Relaxed structures from a DFT study of the reaction O-H* + SiMe3(NEt2) → O-SiMe3* + HNEt2 (first ligand exchange) on α-cristobalite SiO2(101) with 4.9 single silanols per nm²

They can include metastable forms and reference structures, such as a clean host or a free molecule. Learned potentials proposed many of the starting structures, and made any amorphous part.

A slab (C7H35NO64Si33), relaxed in r2SCAN+rVV10 with the first 40 atoms held:
140
Lattice="12.8567 0 0 -2.0524 12.6918 0 0 0 27.5" pbc="T T F"
H 7.08 2.814 6
H 3.353 5.987 6
H -0.375 9.16 6
H 8.755 12.333 6
H 1.73 0.184 6.474
H 10.859 3.357 6.474
H 7.132 6.53 6.474
H 3.405 9.703 6.474
O 5.86 1.102 7.332
O 2.133 4.275 7.332
O 11.262 7.448 7.332
O 7.535 10.621 7.332
Si 6.589 2.542 7.355
Si 2.862 5.715 7.355
Si -0.866 8.888 7.355
Si 8.264 12.061 7.355
Si 2.254 0.295 7.843
O 9.267 0.518 7.773
Si 11.383 3.467 7.843
O 5.539 3.691 7.773
Si 7.656 6.64 7.843
O 1.812 6.864 7.773
Si 3.929 9.813 7.843
O 10.941 10.037 7.773
O 0 2.816 7.898
O 9.129 5.989 7.898
O 5.402 9.162 7.898
O 1.675 12.335 7.898
Si 5.232 0.017 8.345
O 2.383 1.84 8.29
Si 1.505 3.19 8.345
O 11.512 5.013 8.29
Si 10.634 6.363 8.345
O 7.785 8.186 8.29
Si 6.907 9.536 8.345
O 4.058 11.358 8.29
O 7.806 2.577 8.414
O 4.078 5.75 8.414
O 0.351 8.923 8.414
O 9.481 12.096 8.414
Si 10.775 11.238 8.849
Si 9.107 1.721 8.851
O 10.408 2.677 8.863
Si 5.377 4.892 8.857
O 6.681 5.846 8.864
Si 1.65 8.068 8.858
O 2.956 9.017 8.864
O -0.774 12.188 8.866
O 5.275 0.626 9.837
O 1.536 3.824 9.827
O 10.666 7.003 9.823
O 6.93 10.165 9.827
O 10.525 10.666 10.338
O 8.924 1.161 10.353
O 5.178 4.333 10.362
O 1.447 7.539 10.375
O 0.087 2.135 11.225
O 9.179 5.334 11.205
O 5.464 8.503 11.249
O 1.739 11.659 11.245
Si 4.605 0.367 11.279
Si 0.87 3.554 11.266
Si 9.979 6.741 11.251
Si 6.252 9.922 11.265
O 3.594 1.593 11.58
O -0.153 4.758 11.605
O 8.963 7.948 11.586
O 5.244 11.136 11.588
Si 9.386 1.377 11.89
Si 5.633 4.528 11.906
Si 1.893 7.732 11.922
Si 11.026 10.846 11.864
O -0.365 10.204 12.029
O 10.857 0.767 12.147
O 7.115 3.939 12.148
O 3.369 7.129 12.16
O 9.5 2.943 12.277
O 5.725 6.091 12.311
O -1.696 12.405 12.27
O 5.746 0.369 12.425
Si 12.411 1.111 12.372
O 2.023 3.556 12.401
Si 8.662 4.318 12.364
O 11.129 6.731 12.389
Si 4.918 7.486 12.393
O 1.978 9.277 12.388
O 7.411 9.927 12.393
Si 1.146 10.673 12.394
Si 3.348 2.686 12.747
Si -0.4 5.878 12.748
Si 8.727 9.059 12.742
O 8.326 0.604 12.825
O 4.597 3.713 12.847
O 0.853 6.895 12.845
O 9.993 10.061 12.838
Si 5.051 12.24 12.767
O -0.201 1.811 13.827
O 8.892 5.047 13.811
O 1.254 11.486 13.779
O 5.121 8.195 13.852
O 3.026 1.905 14.14
H 3.267 0.965 14.155
H 0.707 1.761 14.16
H 9.793 4.994 14.159
O -0.731 5.139 14.165
H 8.644 7.371 14.204
H 6.031 8.226 14.178
O 8.4 8.305 14.152
H 4.797 10.552 14.19
O 4.96 11.502 14.204
H -0.426 4.229 14.258
H -0.771 8.656 14.251
H 1.147 11.032 14.701
H -1.268 11.8 14.826
H 1.601 8.59 15.15
H 10.743 8.317 15.332
C -1.034 8.487 15.298
H 2.946 9.654 15.471
H -0.539 7.573 15.633
H 10.198 11.216 15.734
H 2.88 12.386 15.708
C -1.596 11.46 15.811
C 2.037 9.236 15.915
N 1.087 10.341 16.152
Si -0.637 9.957 16.363
H -1.504 12.299 16.505
C 2.897 11.996 16.726
H 3.727 11.292 16.79
H 3.115 7.628 16.85
C 2.401 8.404 17.135
C 1.572 11.36 17.109
H 0.804 12.138 17.16
H 5.167 0.129 17.407
H 1.523 7.914 17.56
H 2.864 9.008 17.918
H 1.647 10.937 18.12
H 10.722 9.431 18.243
C -1.058 9.595 18.151
H -0.555 8.703 18.527
H -0.8 10.429 18.808

A slab (C7H35NO64Si33), relaxed in r2SCAN+rVV10 with the first 40 atoms held:
140
Lattice="12.8567 0 0 -2.0524 12.6918 0 0 0 27.5" pbc="T T F"
H 7.08 2.814 6
H 3.353 5.987 6
H -0.375 9.16 6
H 8.755 12.333 6
H 1.73 0.184 6.474
H 10.859 3.357 6.474
H 7.132 6.53 6.474
H 3.405 9.703 6.474
O 5.86 1.102 7.332
O 2.133 4.275 7.332
O 11.262 7.448 7.332
O 7.535 10.621 7.332
Si 6.589 2.542 7.355
Si 2.862 5.715 7.355
Si -0.866 8.888 7.355
Si 8.264 12.061 7.355
Si 2.254 0.295 7.843
O 9.267 0.518 7.773
Si 11.383 3.467 7.843
O 5.539 3.691 7.773
Si 7.656 6.64 7.843
O 1.812 6.864 7.773
Si 3.929 9.813 7.843
O 10.941 10.037 7.773
O 0 2.816 7.898
O 9.129 5.989 7.898
O 5.402 9.162 7.898
O 1.675 12.335 7.898
Si 5.232 0.017 8.345
O 2.383 1.84 8.29
Si 1.505 3.19 8.345
O 11.512 5.013 8.29
Si 10.634 6.363 8.345
O 7.785 8.186 8.29
Si 6.907 9.536 8.345
O 4.058 11.358 8.29
O 7.806 2.577 8.414
O 4.078 5.75 8.414
O 0.351 8.923 8.414
O 9.481 12.096 8.414
Si 9.106 1.721 8.852
O 10.409 2.675 8.863
Si 5.377 4.891 8.852
O 6.679 5.847 8.863
Si 1.649 8.063 8.852
O 2.952 9.019 8.865
Si 10.779 11.239 8.851
O -0.773 12.191 8.865
O 5.246 0.636 9.833
O 1.548 3.846 9.815
O 10.67 7.006 9.822
O 6.908 10.168 9.833
O 5.189 4.304 10.346
O 1.444 7.475 10.342
O 8.92 1.162 10.356
O 10.569 10.681 10.353
O 0.129 2.13 11.184
Si 0.876 3.567 11.247
O 9.187 5.351 11.215
Si 4.609 0.404 11.294
Si 9.993 6.756 11.258
O 5.455 8.54 11.29
Si 6.257 9.948 11.293
O 1.777 11.679 11.326
O 3.586 1.615 11.615
O -0.18 4.742 11.583
O 8.989 7.971 11.597
O 5.27 11.175 11.649
Si 9.417 1.384 11.882
Si 5.665 4.527 11.879
Si 1.924 7.662 11.877
Si 11.07 10.87 11.88
O 10.892 0.772 12.104
O 7.138 3.915 12.128
O 3.396 7.046 12.101
O -0.323 10.232 12.081
O 5.788 6.095 12.23
Si 12.439 1.133 12.345
O 9.536 2.952 12.259
O 2.023 9.217 12.282
O -1.657 12.431 12.29
O 5.783 0.458 12.402
O 2.023 3.6 12.386
Si 8.679 4.315 12.36
O 11.149 6.743 12.393
Si 4.93 7.457 12.382
O 7.437 9.935 12.402
Si 1.217 10.615 12.416
Si 3.35 2.746 12.749
Si -0.395 5.861 12.733
O 4.615 3.749 12.836
O 0.881 6.851 12.821
Si 8.762 9.082 12.755
O 10.022 10.096 12.843
Si 5.062 12.311 12.795
O 8.387 0.612 12.852
O -0.202 1.887 13.78
O 8.892 5.028 13.815
O 5.065 8.064 13.878
O 1.45 11.265 13.876
H 0.695 1.834 14.14
O 2.99 2.036 14.174
H -0.446 4.203 14.227
H 9.791 4.977 14.169
O -0.721 5.126 14.151
H 8.636 7.391 14.211
O 8.498 8.345 14.181
H 5.935 8.35 14.177
O 4.889 11.667 14.27
H 3.422 1.198 14.37
H 4.043 11.237 14.432
H 0.017 8.572 14.516
H 1.123 10.751 14.702
H 2.757 8.857 14.887
H -1.235 9.729 14.886
H -1.072 12.294 14.875
C -0.484 9.085 15.344
H 1.766 7.479 15.373
H 10.959 7.496 15.631
C 2.372 8.306 15.746
H 10.52 11.556 15.856
C -1.419 12.147 15.9
N 0.502 9.954 16.02
C -1.171 8.052 16.226
H 1.996 12.53 16.228
H 0.368 0.433 16.309
H 3.228 7.878 16.268
H -0.465 7.328 16.636
C 1.593 9.213 16.683
Si -0.088 11.353 16.93
H 11.152 8.522 17.054
H 2.274 9.955 17.111
C 1.371 12.51 17.124
H 3.074 0.837 17.309
H 1.206 8.626 17.527
H 2.012 12.234 17.964
H -1.675 10.36 18.582
C -0.736 10.913 18.628
H -0.018 10.313 19.192
H -0.919 11.825 19.204

A slab (C7H35NO64Si33), relaxed in r2SCAN+rVV10 with the first 40 atoms held:
140
Lattice="12.8567 0 0 -2.0524 12.6918 0 0 0 27.5" pbc="T T F"
H 7.08 2.814 6
H 3.353 5.987 6
H -0.375 9.16 6
H 8.755 12.333 6
H 1.73 0.184 6.474
H 10.859 3.357 6.474
H 7.132 6.53 6.474
H 3.405 9.703 6.474
O 5.86 1.102 7.332
O 2.133 4.275 7.332
O 11.262 7.448 7.332
O 7.535 10.621 7.332
Si 6.589 2.542 7.355
Si 2.862 5.715 7.355
Si -0.866 8.888 7.355
Si 8.264 12.061 7.355
Si 2.254 0.295 7.843
O 9.267 0.518 7.773
Si 11.383 3.467 7.843
O 5.539 3.691 7.773
Si 7.656 6.64 7.843
O 1.812 6.864 7.773
Si 3.929 9.813 7.843
O 10.941 10.037 7.773
O 0 2.816 7.898
O 9.129 5.989 7.898
O 5.402 9.162 7.898
O 1.675 12.335 7.898
Si 5.232 0.017 8.345
O 2.383 1.84 8.29
Si 1.505 3.19 8.345
O 11.512 5.013 8.29
Si 10.634 6.363 8.345
O 7.785 8.186 8.29
Si 6.907 9.536 8.345
O 4.058 11.358 8.29
O 7.806 2.577 8.414
O 4.078 5.75 8.414
O 0.351 8.923 8.414
O 9.481 12.096 8.414
Si 10.775 11.238 8.849
Si 9.107 1.721 8.851
O 10.408 2.677 8.862
Si 5.377 4.892 8.857
O 6.681 5.846 8.864
Si 1.649 8.068 8.858
O 2.957 9.016 8.863
O -0.775 12.188 8.866
O 5.277 0.627 9.836
O 1.535 3.823 9.827
O 10.666 7.003 9.823
O 6.932 10.164 9.828
O 10.521 10.665 10.337
O 8.925 1.16 10.354
O 5.178 4.335 10.364
O 1.445 7.541 10.375
O 0.086 2.134 11.224
O 9.183 5.329 11.204
O 5.472 8.497 11.248
O 1.743 11.653 11.235
Si 4.606 0.364 11.277
Si 0.87 3.552 11.267
Si 9.981 6.739 11.252
Si 6.256 9.917 11.266
O 3.594 1.588 11.578
O -0.152 4.756 11.607
O 8.962 7.943 11.588
O 5.245 11.129 11.589
Si 9.386 1.374 11.892
Si 5.632 4.525 11.909
Si 1.892 7.733 11.922
Si 11.027 10.844 11.861
O -0.363 10.203 12.019
O 10.858 0.766 12.149
O 7.115 3.939 12.148
O 3.369 7.129 12.152
O 9.498 2.94 12.28
O 5.721 6.087 12.319
O -1.696 12.403 12.267
O 5.747 0.363 12.424
Si 12.412 1.11 12.371
O 2.024 3.551 12.4
Si 8.663 4.316 12.365
O 11.131 6.73 12.389
Si 4.917 7.484 12.393
O 1.978 9.278 12.39
O 7.415 9.923 12.395
Si 1.146 10.674 12.388
Si 3.347 2.68 12.747
Si -0.399 5.877 12.75
Si 8.731 9.054 12.744
O 8.327 0.598 12.824
O 4.597 3.706 12.847
O 0.856 6.893 12.845
O 9.997 10.057 12.836
Si 5.051 12.234 12.767
O -0.197 1.809 13.826
O 8.892 5.047 13.811
O 1.247 11.496 13.768
O 5.112 8.199 13.85
H 3.256 0.952 14.143
O 3.023 1.894 14.137
H 0.712 1.762 14.156
H 9.795 5 14.156
O -0.731 5.14 14.167
H 8.64 7.365 14.202
H 6.02 8.234 14.181
O 8.412 8.302 14.156
H 4.783 10.547 14.186
O 4.959 11.495 14.203
H -0.429 4.229 14.261
H -0.747 8.673 14.259
H 1.136 11.051 14.698
H -1.29 11.81 14.823
H 1.641 8.632 15.2
H 10.777 8.305 15.343
C -1.005 8.499 15.306
H 2.958 9.735 15.502
H -0.489 7.597 15.642
H 10.179 11.201 15.72
H 2.859 12.441 15.655
C -1.62 11.464 15.805
C 2.056 9.308 15.951
N 1.081 10.398 16.151
Si -0.636 9.982 16.366
H -1.55 12.305 16.5
C 2.863 12.097 16.69
H 3.702 11.409 16.799
H 3.161 7.751 16.939
C 1.539 11.459 17.077
H 0.761 12.228 17.085
C 2.43 8.52 17.197
H 5.106 0.262 17.337
H 1.56 8.025 17.632
H 2.876 9.157 17.963
H 1.603 11.074 18.103
H 10.73 9.439 18.246
C -1.053 9.62 18.154
H -0.536 8.738 18.536
H -0.81 10.461 18.807

A slab (C7H35NO64Si33), relaxed in r2SCAN+rVV10 with the first 40 atoms held:
140
Lattice="12.8567 0 0 -2.0524 12.6918 0 0 0 27.5" pbc="T T F"
H 7.08 2.814 6
H 3.353 5.987 6
H -0.375 9.16 6
H 8.755 12.333 6
H 1.73 0.184 6.474
H 10.859 3.357 6.474
H 7.132 6.53 6.474
H 3.405 9.703 6.474
O 5.86 1.102 7.332
O 2.133 4.275 7.332
O 11.262 7.448 7.332
O 7.535 10.621 7.332
Si 6.589 2.542 7.355
Si 2.862 5.715 7.355
Si -0.866 8.888 7.355
Si 8.264 12.061 7.355
Si 2.254 0.294 7.843
O 9.266 0.518 7.774
Si 11.383 3.467 7.843
O 5.539 3.691 7.774
Si 7.656 6.64 7.843
O 1.812 6.864 7.774
Si 3.929 9.813 7.843
O 10.942 10.037 7.774
O 0 2.816 7.898
O 9.129 5.989 7.898
O 5.402 9.162 7.898
O 1.675 12.335 7.898
Si 5.232 0.017 8.345
O 2.383 1.84 8.29
Si 1.505 3.19 8.345
O 11.512 5.013 8.29
Si 10.634 6.363 8.345
O 7.785 8.186 8.29
Si 6.907 9.536 8.345
O 4.058 11.358 8.29
O 7.806 2.577 8.414
O 4.078 5.75 8.414
O 0.351 8.923 8.414
O 9.48 12.096 8.414
Si 10.775 11.238 8.849
Si 9.107 1.721 8.852
O 10.408 2.676 8.863
Si 5.377 4.892 8.858
O 6.68 5.846 8.864
Si 1.65 8.068 8.859
O 2.956 9.017 8.864
O -0.775 12.188 8.866
O 5.277 0.627 9.836
O 1.536 3.824 9.827
O 10.666 7.004 9.823
O 6.931 10.165 9.827
O 10.521 10.666 10.338
O 8.925 1.161 10.354
O 5.178 4.335 10.364
O 1.446 7.54 10.375
O 0.089 2.134 11.223
O 9.181 5.331 11.204
O 5.468 8.501 11.249
O 1.74 11.658 11.241
Si 4.606 0.367 11.278
Si 0.871 3.553 11.266
Si 9.98 6.74 11.251
Si 6.254 9.921 11.265
O 3.595 1.593 11.578
O -0.152 4.756 11.607
O 8.961 7.945 11.587
O 5.244 11.134 11.589
Si 9.386 1.376 11.892
Si 5.632 4.527 11.909
Si 1.893 7.733 11.922
Si 11.026 10.844 11.863
O -0.364 10.203 12.022
O 10.858 0.768 12.148
O 7.115 3.94 12.149
O 3.369 7.13 12.157
O 9.499 2.942 12.279
O 5.723 6.09 12.315
O -1.698 12.404 12.27
O 5.747 0.367 12.425
Si 12.412 1.111 12.371
O 2.024 3.554 12.401
Si 8.663 4.318 12.365
O 11.13 6.73 12.389
Si 4.918 7.487 12.394
O 1.978 9.278 12.387
O 7.414 9.927 12.392
Si 1.145 10.674 12.391
Si 3.348 2.684 12.748
Si -0.399 5.878 12.749
Si 8.727 9.057 12.742
O 8.327 0.602 12.825
O 4.597 3.71 12.848
O 0.855 6.895 12.845
O 9.996 10.057 12.837
Si 5.051 12.238 12.768
O -0.197 1.812 13.826
O 8.893 5.05 13.81
O 1.248 11.489 13.775
O 5.119 8.199 13.851
H 3.261 0.958 14.149
O 3.023 1.899 14.138
H 0.711 1.765 14.157
H 9.796 5.003 14.154
O -0.729 5.141 14.166
H 8.636 7.369 14.203
H 6.028 8.231 14.179
O 8.398 8.304 14.152
H 4.795 10.549 14.19
O 4.96 11.499 14.204
H -0.429 4.228 14.259
H -0.784 8.648 14.264
H 1.13 11.037 14.699
H -1.285 11.807 14.816
H 1.585 8.592 15.18
H 10.729 8.314 15.345
C -1.049 8.488 15.311
H 2.925 9.668 15.481
H -0.552 7.58 15.657
H 10.174 11.218 15.711
H 2.866 12.389 15.684
C -1.621 11.466 15.797
C 2.018 9.254 15.933
N 1.064 10.36 16.15
Si -0.66 9.97 16.363
H -1.541 12.306 16.491
C 2.871 12.022 16.71
H 3.699 11.318 16.799
H 3.097 7.666 16.9
C 1.54 11.397 17.092
H 0.774 12.178 17.117
C 2.387 8.449 17.17
H 5.134 0.169 17.374
H 1.509 7.97 17.61
H 2.853 9.07 17.937
H 1.602 10.994 18.111
H 10.695 9.456 18.244
C -1.085 9.623 18.151
H -0.581 8.735 18.538
H -0.831 10.463 18.801

A slab (C3H24O64Si33), relaxed in r2SCAN+rVV10 with the first 40 atoms held:
124
Lattice="12.8567 0 0 -2.0524 12.6918 0 0 0 27.5" pbc="T T F"
H 7.08 2.814 6
H 3.353 5.987 6
H -0.375 9.16 6
H 8.755 12.333 6
H 1.73 0.184 6.474
H 10.859 3.357 6.474
H 7.132 6.53 6.474
H 3.405 9.703 6.474
O 5.86 1.102 7.332
O 2.133 4.275 7.332
O 11.262 7.448 7.332
O 7.535 10.621 7.332
Si 6.589 2.542 7.355
Si 2.862 5.715 7.355
Si -0.866 8.888 7.355
Si 8.264 12.061 7.355
Si 2.254 0.295 7.843
O 9.267 0.518 7.773
Si 11.383 3.467 7.843
O 5.539 3.691 7.773
Si 7.656 6.64 7.843
O 1.812 6.864 7.773
Si 3.929 9.813 7.843
O 10.941 10.037 7.773
O 0 2.816 7.898
O 9.129 5.989 7.898
O 5.402 9.162 7.898
O 1.675 12.335 7.898
Si 5.232 0.017 8.345
O 2.383 1.84 8.29
Si 1.505 3.19 8.345
O 11.512 5.013 8.29
Si 10.634 6.363 8.345
O 7.785 8.186 8.29
Si 6.907 9.536 8.345
O 4.058 11.358 8.29
O 7.806 2.577 8.414
O 4.078 5.75 8.414
O 0.351 8.923 8.414
O 9.481 12.096 8.414
Si 10.775 11.238 8.848
Si 9.108 1.72 8.852
O 10.408 2.678 8.862
Si 5.379 4.893 8.854
O 6.681 5.848 8.863
Si 1.649 8.066 8.853
O 2.953 9.019 8.865
O -0.773 12.187 8.866
O 5.251 0.616 9.845
O 1.532 3.831 9.824
O 10.67 7.011 9.819
O 6.924 10.176 9.825
O 10.521 10.663 10.334
O 8.942 1.15 10.353
O 5.195 4.328 10.358
O 1.449 7.498 10.354
O 0.143 2.114 11.239
O 9.217 5.332 11.21
O 5.478 8.516 11.249
Si 4.623 0.384 11.312
Si 0.881 3.555 11.268
Si 10 6.748 11.255
Si 6.269 9.932 11.275
O 1.765 11.672 11.334
O 3.616 1.609 11.635
O -0.169 4.732 11.616
O 8.975 7.943 11.599
O 5.26 11.14 11.629
Si 9.43 1.368 11.884
Si 5.683 4.538 11.89
Si 1.928 7.676 11.89
Si 11.052 10.825 11.851
O -0.339 10.167 11.97
O 10.902 0.753 12.132
O 7.156 3.928 12.126
O 3.408 7.073 12.103
O 9.547 2.935 12.257
O 5.793 6.103 12.277
O 2.023 9.228 12.33
O -1.65 12.378 12.272
O 5.787 0.406 12.432
Si 12.457 1.085 12.378
O 2.048 3.602 12.387
Si 8.703 4.305 12.361
O 11.161 6.753 12.383
Si 4.944 7.473 12.374
O 7.44 9.933 12.389
Si 1.163 10.598 12.388
Si -0.389 5.873 12.746
O 8.375 0.606 12.832
Si 3.373 2.751 12.756
O 4.639 3.751 12.844
O 0.897 6.851 12.828
Si 8.748 9.06 12.752
O 10.028 10.048 12.835
Si 5.082 12.264 12.79
O -0.157 1.765 13.841
O 8.925 5.011 13.815
O 5.097 8.162 13.843
O 1.225 11.244 13.861
H 0.758 1.757 14.155
O 3.011 2.058 14.187
H 9.825 4.96 14.167
O -0.749 5.175 14.174
H 5.991 8.202 14.206
O 8.419 8.333 14.169
O 4.965 11.578 14.249
H 8.722 7.424 14.28
H 4.716 10.65 14.289
H 3.481 1.249 14.413
H -0.369 4.308 14.351
H 0.136 8.435 14.739
H -1.232 9.549 14.865
C -0.279 9.264 15.318
Si 0.913 10.689 15.408
H 2.979 9.347 15.573
H -0.737 12.481 15.821
C 2.528 10.156 16.156
H 3.239 10.984 16.199
H -0.488 8.888 16.322
C 0.161 12.12 16.33
H 2.903 0.268 16.445
H 2.384 9.783 17.173
H -0.136 11.812 17.335

A slab (C3H24O64Si33), relaxed in r2SCAN+rVV10 with the first 40 atoms held:
124
Lattice="12.8567 0 0 -2.0524 12.6918 0 0 0 27.5" pbc="T T F"
H 7.08 2.814 6
H 3.353 5.987 6
H -0.375 9.16 6
H 8.755 12.333 6
H 1.73 0.184 6.474
H 10.859 3.357 6.474
H 7.132 6.53 6.474
H 3.405 9.703 6.474
O 5.86 1.102 7.332
O 2.133 4.275 7.332
O 11.262 7.448 7.332
O 7.535 10.621 7.332
Si 6.589 2.542 7.355
Si 2.862 5.715 7.355
Si -0.866 8.888 7.355
Si 8.264 12.061 7.355
Si 2.254 0.295 7.843
O 9.267 0.518 7.773
Si 11.383 3.467 7.843
O 5.539 3.691 7.773
Si 7.656 6.64 7.843
O 1.812 6.864 7.773
Si 3.929 9.813 7.843
O 10.941 10.037 7.773
O 0 2.816 7.898
O 9.129 5.989 7.898
O 5.402 9.162 7.898
O 1.675 12.335 7.898
Si 5.232 0.017 8.345
O 2.383 1.84 8.29
Si 1.505 3.19 8.345
O 11.512 5.013 8.29
Si 10.634 6.363 8.345
O 7.785 8.186 8.29
Si 6.907 9.536 8.345
O 4.058 11.358 8.29
O 7.806 2.577 8.414
O 4.078 5.75 8.414
O 0.351 8.923 8.414
O 9.481 12.096 8.414
Si 9.107 1.722 8.849
O 10.408 2.677 8.863
Si 5.377 4.89 8.852
O 6.679 5.848 8.863
Si 1.65 8.064 8.854
O 2.952 9.02 8.864
Si 10.78 11.238 8.854
O -0.774 12.194 8.864
O 5.253 0.66 9.821
O 1.526 3.832 9.823
O 10.661 7.012 9.819
O 6.894 10.166 9.833
O 5.189 4.296 10.342
O 8.929 1.157 10.351
O 1.456 7.493 10.354
O 10.588 10.677 10.359
O 0.053 2.184 11.24
O 9.149 5.388 11.219
O 1.727 11.694 11.232
Si 4.567 0.42 11.255
Si 0.846 3.598 11.261
Si 9.966 6.787 11.25
O 5.432 8.559 11.315
Si 6.234 9.965 11.292
O 3.545 1.63 11.572
O -0.169 4.81 11.584
O 8.969 8.014 11.567
O 5.248 11.201 11.625
Si 9.389 1.408 11.883
Si 5.647 4.528 11.879
Si 1.915 7.702 11.895
Si 11.05 10.892 11.897
O 10.847 0.783 12.173
O 9.522 2.979 12.23
O 7.122 3.928 12.15
O 5.759 6.099 12.215
O 3.378 7.083 12.155
O -0.335 10.287 12.152
O 2.033 9.27 12.265
O -1.692 12.459 12.274
O 5.713 0.447 12.393
Si 12.399 1.152 12.388
O 2 3.61 12.396
Si 8.663 4.34 12.362
O 11.115 6.781 12.39
Si 4.923 7.468 12.41
O 7.416 9.983 12.398
Si 1.216 10.655 12.373
Si 3.325 2.742 12.732
Si -0.415 5.922 12.738
Si 8.731 9.109 12.739
O 8.312 0.67 12.834
O 4.593 3.742 12.825
O 0.847 6.928 12.835
O 9.999 10.109 12.846
Si 5.014 12.328 12.768
O -0.218 1.846 13.846
O 8.9 5.029 13.823
O 1.458 11.348 13.834
O 5.122 8.046 13.91
O 2.992 1.993 14.142
O -0.766 5.181 14.146
O 8.399 8.346 14.139
H 3.318 1.091 14.243
H 0.691 1.808 14.177
H 9.809 4.995 14.152
H 8.702 7.436 14.234
H 6.032 8.187 14.199
H 2.351 11.245 14.188
O 4.772 11.646 14.201
H -0.412 4.295 14.281
H 7.72 12.03 14.924
H 7.439 10.36 15.429
H 7.628 1.527 15.725
C 7.231 11.403 15.675
Si 5.407 11.751 15.743
H 4.594 9.49 16.282
C 7.132 0.786 16.357
H 6.062 1.011 16.357
H 7.701 11.614 16.639
C 4.49 10.478 16.736
H 3.423 10.707 16.793
H 7.499 0.922 17.377
H 4.869 10.424 17.759

A slab (C3H24O64Si33), relaxed in r2SCAN+rVV10 with the first 40 atoms held:
124
Lattice="12.8567 0 0 -2.0524 12.6918 0 0 0 27.5" pbc="T T F"
H 7.08 2.814 6
H 3.353 5.987 6
H -0.375 9.16 6
H 8.755 12.333 6
H 1.73 0.184 6.474
H 10.859 3.357 6.474
H 7.132 6.53 6.474
H 3.405 9.703 6.474
O 5.86 1.102 7.332
O 2.133 4.275 7.332
O 11.262 7.448 7.332
O 7.535 10.621 7.332
Si 6.589 2.542 7.355
Si 2.862 5.715 7.355
Si -0.866 8.888 7.355
Si 8.264 12.061 7.355
Si 2.254 0.295 7.843
O 9.267 0.518 7.773
Si 11.383 3.467 7.843
O 5.539 3.691 7.773
Si 7.656 6.64 7.843
O 1.812 6.864 7.773
Si 3.929 9.813 7.843
O 10.941 10.037 7.773
O 0 2.816 7.898
O 9.129 5.989 7.898
O 5.402 9.162 7.898
O 1.675 12.335 7.898
Si 5.232 0.017 8.345
O 2.383 1.84 8.29
Si 1.505 3.19 8.345
O 11.512 5.013 8.29
Si 10.634 6.363 8.345
O 7.785 8.186 8.29
Si 6.907 9.536 8.345
O 4.058 11.358 8.29
O 7.806 2.577 8.414
O 4.078 5.75 8.414
O 0.351 8.923 8.414
O 9.481 12.096 8.414
Si 9.108 1.722 8.847
O 10.408 2.678 8.863
Si 5.377 4.89 8.853
O 6.679 5.848 8.864
Si 1.649 8.065 8.854
O 2.953 9.019 8.864
Si 10.78 11.239 8.853
O -0.774 12.193 8.864
O 5.261 0.654 9.824
O 1.531 3.831 9.824
O 10.658 7.01 9.821
O 6.895 10.162 9.835
O 8.932 1.15 10.346
O 5.19 4.295 10.344
O 1.444 7.498 10.353
O 10.584 10.676 10.356
O 0.065 2.172 11.234
O 9.156 5.379 11.223
O 1.747 11.673 11.226
Si 4.58 0.402 11.259
Si 0.856 3.587 11.262
Si 9.971 6.779 11.256
O 5.454 8.538 11.317
Si 6.244 9.951 11.297
O 3.551 1.606 11.579
O -0.162 4.796 11.591
O 8.973 8.001 11.586
O 5.247 11.175 11.642
Si 9.398 1.397 11.875
Si 5.653 4.514 11.881
Si 1.917 7.692 11.892
Si 11.057 10.886 11.891
O 7.129 3.915 12.144
O 3.381 7.065 12.12
O -0.328 10.273 12.129
O 10.857 0.771 12.158
O 9.532 2.968 12.224
O 5.761 6.083 12.232
O 2.038 9.256 12.281
O -1.678 12.451 12.273
O 5.721 0.424 12.403
Si 12.407 1.142 12.381
O 2.012 3.594 12.394
Si 8.67 4.326 12.362
O 11.125 6.771 12.389
Si 4.92 7.452 12.404
O 7.426 9.978 12.402
Si 1.219 10.642 12.366
Si 3.333 2.722 12.735
Si -0.408 5.91 12.742
Si 8.742 9.106 12.75
O 8.322 0.658 12.82
O 4.603 3.719 12.826
O 0.857 6.913 12.838
O 10.011 10.107 12.845
Si 5.028 12.313 12.776
O -0.216 1.838 13.84
O 8.903 5.006 13.827
O 1.431 11.351 13.825
O 5.069 8.035 13.907
O 3.003 1.974 14.146
H 3.291 1.057 14.228
H 0.69 1.8 14.175
H 9.813 4.975 14.155
O -0.759 5.173 14.152
H 5.959 8.229 14.224
O 8.417 8.372 14.165
H 2.317 11.27 14.198
O 4.811 11.642 14.216
H -0.411 4.284 14.285
H 8.717 7.463 14.278
H 9.39 0.293 15.503
H 8.064 1.442 15.684
Si 5.189 11.799 15.83
H 6.812 9.936 15.875
C 8.464 0.492 16.047
H 5.176 9.368 16.238
H 5.188 0.411 16.297
C 5.888 10.179 16.405
H 2.857 11.377 16.586
C 3.583 12.187 16.693
H 8.716 0.616 17.103
H 6.119 10.21 17.472
H 3.737 12.34 17.764
